Relaxed structures from a DFT study of a neutral As atom on Si's site in H-covered Si(001)-2×1, strained by +3.0% in its plane

They can include metastable forms and reference structures, such as a clean host or a free molecule. Learned potentials proposed many of the starting structures, and made any amorphous part.

A slab (AsH48Si223, net moment 1 μB), relaxed in r2SCAN+rVV10 with the first 64 atoms held:
272
Lattice="15.836 0 0 0 15.836 0 0 0 32.5" pbc="T T F"
H 1.154 1.98 6
H 2.805 1.98 6
H 5.113 1.98 6
H 6.764 1.98 6
H 9.072 1.98 6
H 10.723 1.98 6
H 13.031 1.98 6
H 14.682 1.98 6
H 1.154 5.939 6
H 2.805 5.939 6
H 5.113 5.939 6
H 6.764 5.939 6
H 9.072 5.939 6
H 10.723 5.939 6
H 13.031 5.939 6
H 14.682 5.939 6
H 1.154 9.898 6
H 2.805 9.898 6
H 5.113 9.898 6
H 6.764 9.898 6
H 9.072 9.898 6
H 10.723 9.898 6
H 13.031 9.898 6
H 14.682 9.898 6
H 1.154 13.857 6
H 2.805 13.857 6
H 5.113 13.857 6
H 6.764 13.857 6
H 9.072 13.857 6
H 10.723 13.857 6
H 13.031 13.857 6
H 14.682 13.857 6
Si 0 1.98 6.942
Si 3.959 1.98 6.942
Si 7.918 1.98 6.942
Si 11.877 1.98 6.942
Si 0 5.939 6.942
Si 3.959 5.939 6.942
Si 7.918 5.939 6.942
Si 11.877 5.939 6.942
Si 0 9.898 6.942
Si 3.959 9.898 6.942
Si 7.918 9.898 6.942
Si 11.877 9.898 6.942
Si 0 13.857 6.942
Si 3.959 13.857 6.942
Si 7.918 13.857 6.942
Si 11.877 13.857 6.942
Si 0 0 8.273
Si 3.959 0 8.273
Si 7.918 0 8.273
Si 11.877 0 8.273
Si 0 3.959 8.273
Si 3.959 3.959 8.273
Si 7.918 3.959 8.273
Si 11.877 3.959 8.273
Si 0 7.918 8.273
Si 3.959 7.918 8.273
Si 7.918 7.918 8.273
Si 11.877 7.918 8.273
Si 0 11.877 8.273
Si 3.959 11.877 8.273
Si 7.918 11.877 8.273
Si 11.877 11.877 8.273
Si 1.98 0 9.598
Si 5.939 0 9.604
Si 9.898 0 9.597
Si 13.856 0 9.604
Si 1.98 3.959 9.597
Si 5.939 3.959 9.604
Si 9.898 3.959 9.597
Si 13.856 3.959 9.604
Si 1.98 7.918 9.597
Si 5.939 7.918 9.604
Si 9.898 7.918 9.597
Si 13.856 7.918 9.604
Si 1.979 11.877 9.598
Si 5.939 11.877 9.604
Si 9.898 11.877 9.597
Si 13.856 11.877 9.604
Si 1.98 1.98 10.922
Si 5.938 1.98 10.934
Si 9.898 1.98 10.922
Si 13.857 1.979 10.934
Si 1.98 5.938 10.922
Si 5.938 5.939 10.934
Si 9.898 5.939 10.922
Si 13.857 5.938 10.934
Si 1.98 9.897 10.922
Si 5.939 9.897 10.934
Si 9.898 9.897 10.922
Si 13.857 9.897 10.934
Si 1.98 13.857 10.923
Si 5.939 13.857 10.934
Si 9.897 13.857 10.922
Si 13.856 13.857 10.934
Si 0.007 1.979 12.255
Si 3.952 1.98 12.255
Si 7.926 1.979 12.255
Si 11.87 1.979 12.255
Si 0.007 5.938 12.256
Si 3.952 5.939 12.256
Si 7.925 5.938 12.255
Si 11.87 5.939 12.255
Si 0.007 9.897 12.255
Si 3.952 9.898 12.255
Si 7.926 9.898 12.255
Si 11.87 9.898 12.255
Si 0.007 13.856 12.256
Si 3.952 13.857 12.256
Si 7.925 13.856 12.256
Si 11.87 13.857 12.256
Si 0.01 0 13.583
Si 3.949 0.001 13.583
Si 7.928 0 13.583
Si 11.867 0 13.583
Si 0.011 3.959 13.583
Si 3.948 3.959 13.583
Si 7.928 3.959 13.583
Si 11.867 3.959 13.583
Si 0.011 7.918 13.583
Si 3.948 7.918 13.583
Si 7.928 7.918 13.583
Si 11.867 7.918 13.583
Si 0.01 11.876 13.583
Si 3.949 11.877 13.583
Si 7.928 11.877 13.583
Si 11.867 11.877 13.583
Si 1.979 0 14.932
Si 5.939 0 14.886
Si 9.898 -0.001 14.933
Si 13.856 0 14.886
Si 1.98 3.959 14.932
Si 5.939 3.958 14.885
Si 9.898 3.958 14.932
Si 13.857 3.958 14.885
Si 1.98 7.918 14.933
Si 5.939 7.919 14.885
Si 9.898 7.919 14.932
Si 13.857 7.919 14.885
Si 1.98 11.877 14.932
Si 5.939 11.877 14.886
Si 9.898 11.878 14.933
Si 13.856 11.877 14.886
Si 5.936 1.98 16.204
Si 13.859 1.98 16.204
Si 5.935 5.939 16.201
Si 13.86 5.939 16.201
Si 5.936 9.897 16.204
Si 13.859 9.897 16.204
Si 5.937 13.857 16.203
Si 13.857 13.856 16.203
Si 1.98 1.979 16.269
Si 9.898 1.98 16.271
Si 1.98 5.939 16.269
Si 9.898 5.939 16.268
Si 1.979 9.898 16.269
Si 9.897 9.897 16.271
Si 1.98 13.857 16.27
Si 9.898 13.857 16.273
Si 3.994 1.977 17.56
Si 7.883 1.974 17.561
Si 11.912 1.974 17.561
Si 15.801 1.977 17.56
Si 3.995 5.939 17.56
Si 7.881 5.939 17.555
Si 11.915 5.938 17.555
Si 15.801 5.938 17.56
Si 3.994 9.9 17.56
Si 7.883 9.903 17.561
Si 11.912 9.903 17.561
Si 15.801 9.9 17.56
Si 3.995 13.857 17.56
Si 7.88 13.856 17.561
Si 11.915 13.857 17.561
Si 15.8 13.857 17.56
Si 4.007 -0.001 18.888
Si 15.787 -0.001 18.888
Si 4.004 3.958 18.884
Si 7.851 3.961 18.88
Si 11.944 3.961 18.881
Si 15.791 3.958 18.884
Si 4.004 7.919 18.884
Si 7.851 7.916 18.88
Si 11.944 7.916 18.881
Si 15.792 7.919 18.884
Si 4.008 11.879 18.888
Si 7.866 11.879 18.891
Si 11.93 11.879 18.891
Si 15.788 11.878 18.888
Si 7.865 15.834 18.891
Si 11.93 15.834 18.891
Si 9.898 3.881 20.054
Si 1.98 3.956 20.102
Si 1.98 7.92 20.102
Si 9.898 7.996 20.054
Si 1.98 11.879 20.102
Si 9.898 11.889 20.096
Si 1.979 15.834 20.102
Si 9.898 15.824 20.096
Si 5.93 3.95 20.317
Si 13.865 3.951 20.318
Si 5.93 7.926 20.317
Si 13.865 7.927 20.317
Si 5.936 11.881 20.32
Si 13.859 11.881 20.32
Si 5.936 15.832 20.32
Si 13.859 15.832 20.32
As 9.897 5.938 21.325
Si 1.98 1.977 21.382
Si 9.897 1.953 21.386
Si 1.98 5.938 21.378
Si 1.98 9.9 21.382
Si 9.898 9.924 21.386
Si 1.98 13.857 21.385
Si 9.898 13.857 21.381
Si 5.932 1.974 21.689
Si 13.863 1.974 21.69
Si 5.925 5.938 21.666
Si 13.871 5.939 21.666
Si 5.932 9.903 21.689
Si 13.863 9.903 21.69
Si 5.937 13.856 21.695
Si 13.858 13.857 21.695
Si 0.136 1.976 22.876
Si 3.823 1.976 22.876
Si 8.047 1.966 22.865
Si 11.748 1.966 22.865
Si 0.136 5.938 22.878
Si 3.823 5.938 22.878
Si 8.03 5.938 22.875
Si 11.765 5.938 22.874
Si 0.136 9.9 22.876
Si 3.823 9.901 22.875
Si 8.047 9.911 22.864
Si 11.748 9.911 22.865
Si 0.134 13.856 22.877
Si 3.825 13.856 22.877
Si 8.052 13.856 22.871
Si 11.743 13.856 22.871
Si 8.693 3.948 24.012
Si 11.102 3.949 24.012
Si 0.771 3.957 24.048
Si 3.189 3.957 24.049
Si 0.771 7.92 24.048
Si 3.19 7.92 24.048
Si 8.692 7.928 24.012
Si 11.102 7.928 24.012
Si 8.69 11.881 24.044
Si 11.105 11.881 24.044
Si 8.69 15.831 24.044
Si 11.105 15.831 24.044
Si 3.189 -0.002 24.052
Si 0.771 11.878 24.052
Si 3.189 11.879 24.052
Si 0.771 15.834 24.052
H 8.188 4.005 25.417
H 11.607 4.006 25.416
H 8.187 7.871 25.417
H 11.607 7.871 25.417
H 0.275 0.001 25.462
H 3.685 0.002 25.461
H 8.191 0.006 25.452
H 11.604 0.006 25.452
H 0.278 3.959 25.459
H 3.683 3.96 25.459
H 0.279 7.917 25.459
H 3.683 7.918 25.458
H 0.275 11.875 25.461
H 3.685 11.875 25.461
H 8.191 11.87 25.452
H 11.604 11.87 25.452

A slab (AsH48Si223, net moment 0.5 μB), relaxed in r2SCAN+rVV10 with the first 64 atoms held:
272
Lattice="15.836 0 0 0 15.836 0 0 0 32.5" pbc="T T F"
H 1.154 1.98 6
H 2.805 1.98 6
H 5.113 1.98 6
H 6.764 1.98 6
H 9.072 1.98 6
H 10.723 1.98 6
H 13.031 1.98 6
H 14.682 1.98 6
H 1.154 5.939 6
H 2.805 5.939 6
H 5.113 5.939 6
H 6.764 5.939 6
H 9.072 5.939 6
H 10.723 5.939 6
H 13.031 5.939 6
H 14.682 5.939 6
H 1.154 9.898 6
H 2.805 9.898 6
H 5.113 9.898 6
H 6.764 9.898 6
H 9.072 9.898 6
H 10.723 9.898 6
H 13.031 9.898 6
H 14.682 9.898 6
H 1.154 13.857 6
H 2.805 13.857 6
H 5.113 13.857 6
H 6.764 13.857 6
H 9.072 13.857 6
H 10.723 13.857 6
H 13.031 13.857 6
H 14.682 13.857 6
Si 0 1.98 6.942
Si 3.959 1.98 6.942
Si 7.918 1.98 6.942
Si 11.877 1.98 6.942
Si 0 5.939 6.942
Si 3.959 5.939 6.942
Si 7.918 5.939 6.942
Si 11.877 5.939 6.942
Si 0 9.898 6.942
Si 3.959 9.898 6.942
Si 7.918 9.898 6.942
Si 11.877 9.898 6.942
Si 0 13.857 6.942
Si 3.959 13.857 6.942
Si 7.918 13.857 6.942
Si 11.877 13.857 6.942
Si 0 0 8.273
Si 3.959 0 8.273
Si 7.918 0 8.273
Si 11.877 0 8.273
Si 0 3.959 8.273
Si 3.959 3.959 8.273
Si 7.918 3.959 8.273
Si 11.877 3.959 8.273
Si 0 7.918 8.273
Si 3.959 7.918 8.273
Si 7.918 7.918 8.273
Si 11.877 7.918 8.273
Si 0 11.877 8.273
Si 3.959 11.877 8.273
Si 7.918 11.877 8.273
Si 11.877 11.877 8.273
Si 1.979 0 9.597
Si 5.939 0 9.604
Si 9.898 0 9.597
Si 13.857 0 9.605
Si 1.98 3.959 9.597
Si 5.939 3.959 9.604
Si 9.898 3.959 9.597
Si 13.857 3.959 9.604
Si 1.979 7.918 9.597
Si 5.939 7.918 9.604
Si 9.898 7.918 9.597
Si 13.857 7.918 9.604
Si 1.979 11.877 9.597
Si 5.938 11.877 9.604
Si 9.898 11.877 9.597
Si 13.857 11.877 9.604
Si 1.979 1.98 10.921
Si 5.939 1.98 10.934
Si 9.898 1.98 10.921
Si 13.857 1.981 10.935
Si 1.979 5.939 10.92
Si 5.939 5.939 10.933
Si 9.898 5.939 10.921
Si 13.857 5.938 10.934
Si 1.979 9.897 10.921
Si 5.939 9.897 10.933
Si 9.898 9.897 10.921
Si 13.856 9.897 10.934
Si 1.979 13.856 10.921
Si 5.939 13.856 10.934
Si 9.898 13.856 10.921
Si 13.856 13.855 10.935
Si 0.008 1.98 12.255
Si 3.951 1.979 12.254
Si 7.926 1.979 12.254
Si 11.869 1.98 12.255
Si 0.008 5.938 12.254
Si 3.951 5.938 12.253
Si 7.926 5.938 12.253
Si 11.869 5.939 12.254
Si 0.008 9.897 12.254
Si 3.951 9.898 12.253
Si 7.926 9.898 12.253
Si 11.869 9.898 12.254
Si 0.008 13.856 12.255
Si 3.951 13.857 12.254
Si 7.926 13.857 12.254
Si 11.869 13.856 12.255
Si 0.01 0 13.581
Si 3.947 0 13.581
Si 7.93 0 13.581
Si 11.867 0 13.581
Si 0.01 3.96 13.583
Si 3.947 3.959 13.58
Si 7.93 3.959 13.58
Si 11.867 3.961 13.583
Si 0.009 7.918 13.581
Si 3.946 7.918 13.579
Si 7.931 7.918 13.579
Si 11.868 7.918 13.581
Si 0.01 11.875 13.583
Si 3.947 11.877 13.58
Si 7.93 11.877 13.58
Si 11.867 11.876 13.583
Si 1.978 0 14.93
Si 5.939 0 14.879
Si 9.899 0 14.93
Si 13.857 0 14.882
Si 1.98 3.958 14.932
Si 5.939 3.954 14.877
Si 9.897 3.958 14.932
Si 13.857 3.958 14.883
Si 1.979 7.918 14.929
Si 5.939 7.918 14.875
Si 9.898 7.918 14.929
Si 13.857 7.918 14.883
Si 1.98 11.878 14.932
Si 5.939 11.882 14.877
Si 9.897 11.878 14.932
Si 13.856 11.878 14.883
Si 5.939 1.978 16.197
Si 13.857 1.979 16.199
Si 5.939 5.938 16.188
Si 13.857 5.938 16.198
Si 5.939 9.899 16.188
Si 13.857 9.898 16.198
Si 5.939 13.858 16.197
Si 13.856 13.857 16.199
Si 1.976 1.979 16.269
Si 9.901 1.979 16.269
Si 1.973 5.942 16.269
Si 9.904 5.942 16.269
Si 1.973 9.894 16.269
Si 9.904 9.894 16.269
Si 1.976 13.858 16.269
Si 9.901 13.858 16.269
Si 4.002 5.918 17.546
Si 7.875 5.918 17.546
Si 4.002 9.918 17.546
Si 7.875 9.918 17.546
Si 3.995 1.974 17.551
Si 7.882 1.974 17.551
Si 11.917 1.978 17.558
Si 15.796 1.978 17.558
Si 11.918 5.936 17.559
Si 15.795 5.936 17.559
Si 11.918 9.9 17.559
Si 15.795 9.9 17.559
Si 3.995 13.862 17.551
Si 7.882 13.862 17.551
Si 11.917 13.858 17.558
Si 15.796 13.858 17.558
Si 3.952 7.918 18.834
Si 7.925 7.918 18.834
Si 4.007 0 18.883
Si 7.87 0 18.883
Si 11.931 0 18.886
Si 15.783 0 18.886
Si 4.001 3.949 18.882
Si 7.876 3.949 18.883
Si 11.932 3.957 18.884
Si 15.781 3.956 18.884
Si 11.937 7.918 18.878
Si 15.777 7.918 18.878
Si 4.001 11.887 18.882
Si 7.876 11.887 18.882
Si 11.932 11.88 18.884
Si 15.781 11.879 18.884
Si 1.977 0 20.094
Si 9.9 0 20.094
Si 1.974 3.952 20.094
Si 9.903 3.952 20.094
Si 1.963 7.918 20.106
Si 9.914 7.918 20.106
Si 1.974 11.884 20.094
Si 9.903 11.884 20.094
Si 5.939 0 20.307
Si 13.857 0 20.322
Si 5.939 3.94 20.296
Si 13.857 3.957 20.321
As 5.939 7.918 20.304
Si 13.857 7.918 20.323
Si 5.939 11.897 20.296
Si 13.857 11.879 20.32
Si 1.978 1.976 21.375
Si 9.899 1.976 21.375
Si 1.972 5.931 21.367
Si 9.905 5.932 21.367
Si 1.972 9.904 21.367
Si 9.905 9.905 21.367
Si 1.978 13.86 21.375
Si 9.899 13.86 21.375
Si 5.939 1.972 21.689
Si 13.857 1.979 21.692
Si 5.939 5.882 21.714
Si 13.857 5.937 21.689
Si 13.857 9.899 21.688
Si 5.939 9.954 21.714
Si 5.939 13.864 21.688
Si 13.857 13.857 21.692
Si 0.137 1.978 22.871
Si 3.826 1.975 22.863
Si 8.051 1.975 22.863
Si 11.741 1.978 22.871
Si 0.136 5.938 22.87
Si 3.81 5.943 22.863
Si 8.067 5.943 22.863
Si 11.741 5.938 22.87
Si 0.136 9.898 22.87
Si 3.81 9.893 22.863
Si 8.067 9.893 22.863
Si 11.741 9.898 22.87
Si 0.137 13.857 22.871
Si 3.826 13.861 22.863
Si 8.051 13.861 22.863
Si 11.741 13.857 22.871
Si 0.775 0 24.044
Si 3.191 0 24.042
Si 8.686 0 24.042
Si 11.103 0 24.044
Si 0.78 3.959 24.038
Si 3.199 3.954 24.034
Si 8.679 3.954 24.034
Si 11.097 3.959 24.038
Si 0.775 7.918 24.039
Si 3.192 7.918 24.041
Si 8.685 7.918 24.042
Si 11.102 7.918 24.039
Si 0.78 11.877 24.038
Si 3.198 11.882 24.033
Si 8.679 11.882 24.033
Si 11.098 11.877 24.038
H 3.693 0 25.449
H 8.183 0 25.449
H 3.704 3.971 25.439
H 8.173 3.971 25.439
H 3.701 7.918 25.446
H 8.177 7.918 25.446
H 3.704 11.864 25.439
H 8.173 11.864 25.439
H 0.283 0 25.455
H 11.595 0 25.455
H 0.298 3.966 25.452
H 11.579 3.966 25.452
H 0.29 7.918 25.452
H 11.589 7.918 25.451
H 0.298 11.869 25.453
H 11.58 11.869 25.452

A slab (AsH48Si223, net moment 0.8 μB), relaxed in r2SCAN+rVV10 with the first 64 atoms held:
272
Lattice="15.836 0 0 0 15.836 0 0 0 32.5" pbc="T T F"
H 1.154 1.98 6
H 2.805 1.98 6
H 5.113 1.98 6
H 6.764 1.98 6
H 9.072 1.98 6
H 10.723 1.98 6
H 13.031 1.98 6
H 14.682 1.98 6
H 1.154 5.939 6
H 2.805 5.939 6
H 5.113 5.939 6
H 6.764 5.939 6
H 9.072 5.939 6
H 10.723 5.939 6
H 13.031 5.939 6
H 14.682 5.939 6
H 1.154 9.898 6
H 2.805 9.898 6
H 5.113 9.898 6
H 6.764 9.898 6
H 9.072 9.898 6
H 10.723 9.898 6
H 13.031 9.898 6
H 14.682 9.898 6
H 1.154 13.857 6
H 2.805 13.857 6
H 5.113 13.857 6
H 6.764 13.857 6
H 9.072 13.857 6
H 10.723 13.857 6
H 13.031 13.857 6
H 14.682 13.857 6
Si 0 1.98 6.942
Si 3.959 1.98 6.942
Si 7.918 1.98 6.942
Si 11.877 1.98 6.942
Si 0 5.939 6.942
Si 3.959 5.939 6.942
Si 7.918 5.939 6.942
Si 11.877 5.939 6.942
Si 0 9.898 6.942
Si 3.959 9.898 6.942
Si 7.918 9.898 6.942
Si 11.877 9.898 6.942
Si 0 13.857 6.942
Si 3.959 13.857 6.942
Si 7.918 13.857 6.942
Si 11.877 13.857 6.942
Si 0 0 8.273
Si 3.959 0 8.273
Si 7.918 0 8.273
Si 11.877 0 8.273
Si 0 3.959 8.273
Si 3.959 3.959 8.273
Si 7.918 3.959 8.273
Si 11.877 3.959 8.273
Si 0 7.918 8.273
Si 3.959 7.918 8.273
Si 7.918 7.918 8.273
Si 11.877 7.918 8.273
Si 0 11.877 8.273
Si 3.959 11.877 8.273
Si 7.918 11.877 8.273
Si 11.877 11.877 8.273
Si 1.98 0 9.599
Si 5.939 0 9.604
Si 9.898 0 9.597
Si 13.856 0 9.604
Si 1.98 3.959 9.597
Si 5.939 3.959 9.604
Si 9.898 3.959 9.597
Si 13.856 3.959 9.604
Si 1.98 7.918 9.597
Si 5.939 7.918 9.604
Si 9.898 7.918 9.597
Si 13.856 7.918 9.604
Si 1.979 11.877 9.597
Si 5.939 11.877 9.604
Si 9.898 11.877 9.597
Si 13.856 11.877 9.604
Si 1.98 1.981 10.923
Si 5.938 1.98 10.934
Si 9.898 1.98 10.921
Si 13.857 1.98 10.934
Si 1.98 5.939 10.921
Si 5.938 5.939 10.933
Si 9.898 5.939 10.921
Si 13.857 5.939 10.933
Si 1.98 9.897 10.921
Si 5.938 9.897 10.933
Si 9.898 9.897 10.921
Si 13.857 9.897 10.933
Si 1.98 13.855 10.923
Si 5.938 13.856 10.934
Si 9.897 13.856 10.922
Si 13.857 13.856 10.934
Si 0.007 1.98 12.256
Si 3.952 1.981 12.256
Si 7.926 1.979 12.255
Si 11.87 1.98 12.255
Si 0.007 5.938 12.254
Si 3.952 5.939 12.254
Si 7.926 5.938 12.253
Si 11.87 5.938 12.253
Si 0.007 9.897 12.254
Si 3.952 9.898 12.254
Si 7.926 9.898 12.253
Si 11.869 9.898 12.253
Si 0.007 13.855 12.256
Si 3.952 13.856 12.256
Si 7.926 13.856 12.255
Si 11.869 13.857 12.255
Si 0.011 0 13.581
Si 3.948 0 13.581
Si 7.928 0 13.582
Si 11.867 0 13.582
Si 0.01 3.961 13.583
Si 3.949 3.961 13.583
Si 7.928 3.96 13.582
Si 11.867 3.96 13.582
Si 0.012 7.918 13.581
Si 3.947 7.918 13.581
Si 7.927 7.918 13.579
Si 11.868 7.918 13.579
Si 0.01 11.875 13.583
Si 3.949 11.875 13.583
Si 7.928 11.876 13.582
Si 11.867 11.876 13.582
Si 1.98 0 14.93
Si 5.938 0 14.881
Si 9.898 0 14.93
Si 13.857 0 14.881
Si 1.98 3.959 14.931
Si 5.94 3.959 14.885
Si 9.898 3.956 14.93
Si 13.855 3.959 14.885
Si 1.98 7.918 14.931
Si 5.939 7.918 14.881
Si 9.898 7.918 14.925
Si 13.857 7.918 14.881
Si 1.979 11.878 14.931
Si 5.94 11.877 14.885
Si 9.898 11.881 14.93
Si 13.855 11.877 14.885
Si 5.936 1.979 16.199
Si 13.859 1.979 16.199
Si 5.933 5.943 16.2
Si 13.862 5.942 16.201
Si 5.933 9.894 16.201
Si 13.862 9.894 16.201
Si 5.936 13.858 16.199
Si 13.859 13.857 16.199
Si 1.98 1.979 16.268
Si 9.898 1.978 16.27
Si 1.98 5.938 16.267
Si 9.898 5.94 16.263
Si 1.98 9.898 16.267
Si 9.898 9.896 16.263
Si 1.98 13.857 16.268
Si 9.898 13.858 16.27
Si 3.995 1.978 17.556
Si 7.879 1.975 17.554
Si 11.916 1.975 17.554
Si 15.801 1.978 17.557
Si 3.993 5.936 17.558
Si 7.885 5.922 17.552
Si 11.91 5.922 17.552
Si 15.802 5.936 17.558
Si 3.993 9.9 17.558
Si 7.885 9.914 17.552
Si 11.91 9.914 17.552
Si 15.802 9.9 17.558
Si 3.995 13.858 17.556
Si 7.879 13.861 17.554
Si 11.916 13.861 17.554
Si 15.8 13.858 17.556
Si 4.007 0 18.884
Si 7.865 0 18.885
Si 11.93 0 18.885
Si 15.788 0 18.884
Si 4.006 3.957 18.883
Si 7.858 3.95 18.884
Si 11.937 3.95 18.884
Si 15.79 3.957 18.883
Si 4.002 7.918 18.876
Si 7.81 7.918 18.851
Si 11.985 7.918 18.851
Si 15.793 7.918 18.876
Si 4.006 11.88 18.883
Si 7.858 11.886 18.884
Si 11.937 11.886 18.884
Si 15.79 11.879 18.883
Si 1.98 0 20.098
Si 9.898 0 20.09
Si 9.898 3.94 20.074
Si 1.98 3.957 20.098
Si 1.98 7.918 20.103
As 9.898 7.918 20.093
Si 1.98 11.879 20.098
Si 9.898 11.896 20.074
Si 5.936 0 20.315
Si 13.86 0 20.315
Si 5.932 3.953 20.315
Si 13.864 3.953 20.316
Si 5.919 7.918 20.329
Si 13.876 7.918 20.329
Si 5.932 11.883 20.315
Si 13.863 11.883 20.315
Si 1.98 1.978 21.378
Si 9.897 1.974 21.374
Si 1.98 5.936 21.376
Si 9.898 5.884 21.396
Si 1.98 9.9 21.376
Si 9.898 9.952 21.396
Si 1.98 13.858 21.378
Si 9.898 13.862 21.374
Si 5.934 1.976 21.687
Si 13.861 1.976 21.687
Si 5.925 5.932 21.681
Si 13.87 5.932 21.682
Si 5.925 9.904 21.681
Si 13.87 9.904 21.682
Si 5.934 13.86 21.687
Si 13.861 13.86 21.687
Si 0.136 1.978 22.871
Si 3.824 1.978 22.871
Si 8.049 1.976 22.861
Si 11.746 1.976 22.86
Si 0.14 5.937 22.874
Si 3.82 5.937 22.874
Si 8.036 5.946 22.859
Si 11.759 5.946 22.859
Si 0.14 9.899 22.874
Si 3.82 9.899 22.874
Si 8.036 9.89 22.859
Si 11.759 9.89 22.859
Si 0.136 13.858 22.871
Si 3.824 13.858 22.871
Si 8.049 13.859 22.861
Si 11.746 13.859 22.86
Si 0.771 0 24.046
Si 3.188 0 24.046
Si 8.69 0 24.036
Si 11.105 0 24.035
Si 0.771 3.956 24.046
Si 3.189 3.956 24.046
Si 8.69 3.961 24.017
Si 11.105 3.961 24.016
Si 0.771 7.918 24.046
Si 3.189 7.918 24.046
Si 8.69 7.918 24.029
Si 11.105 7.918 24.028
Si 0.771 11.88 24.046
Si 3.189 11.88 24.045
Si 8.689 11.875 24.017
Si 11.105 11.874 24.016
H 8.192 -0.001 25.444
H 11.603 0 25.444
H 8.198 3.993 25.427
H 11.597 3.993 25.427
H 8.19 7.918 25.436
H 11.605 7.918 25.435
H 8.198 11.842 25.427
H 11.596 11.842 25.427
H 0.274 0 25.455
H 3.685 0 25.455
H 0.276 3.959 25.455
H 3.685 3.96 25.455
H 0.276 7.918 25.456
H 3.685 7.918 25.455
H 0.276 11.876 25.455
H 3.684 11.876 25.455
